Relaxed surfaces of Te13Sb7 (P-3m1)

Miller indices refer to the conventional cell with roughly a = 4.3 Å, c = 41.7 Å. A slab's termination, or an adsorbate's site, needn't be the most stable one. Unless it was free, the lattice is the bulk crystal's, which may come from another functional.

A (0001) slab (7 Sb and 13 Te atoms), relaxed in r2SCAN+rVV10 with the first 14 atoms held:
20
Lattice="4.3303 0 0 -2.1652 3.7502 0 0 0 51.3823" pbc="T T F"
Te 0 0 13.537
Sb 2.165 1.25 15.182
Te 0 2.5 17.186
Sb 0 0 19.041
Te 2.165 1.25 20.805
Sb 0 2.5 22.959
Te 0 0 24.592
Te 2.165 1.25 27.106
Sb 0 0 28.89
Te 0 2.5 30.674
Te 0 0 33.188
Sb 2.165 1.25 34.82
Te 0 2.5 36.974
Sb 0 0 38.738
Te 2.165 1.25 7.124
Te 0 0 8.867
Te 0 2.5 10.637
Te 2.165 1.25 40.602
Sb 0 2.5 42.586
Te 0 0 44.213

A (0001) slab (7 Sb and 13 Te atoms), relaxed in r2SCAN+rVV10 with the first 14 atoms held:
20
Lattice="4.3303 0 0 -2.1652 3.7502 0 0 0 51.7257" pbc="T T F"
Te 0 0 13.222
Sb 2.165 1.25 14.855
Te 0 2.5 17.009
Sb 0 0 18.772
Te 2.165 1.25 20.627
Sb 0 2.5 22.631
Te 0 0 24.277
Te 2.165 1.25 27.134
Te 0 0 28.904
Te 0 2.5 30.674
Te 0 0 33.531
Sb 2.165 1.25 35.176
Te 0 2.5 37.18
Sb 0 0 39.035
Te 2.165 1.25 7.348
Sb 0 0 9.033
Te 0 2.5 10.92
Te 2.165 1.25 40.835
Sb 0 2.5 42.845
Te 0 0 44.442
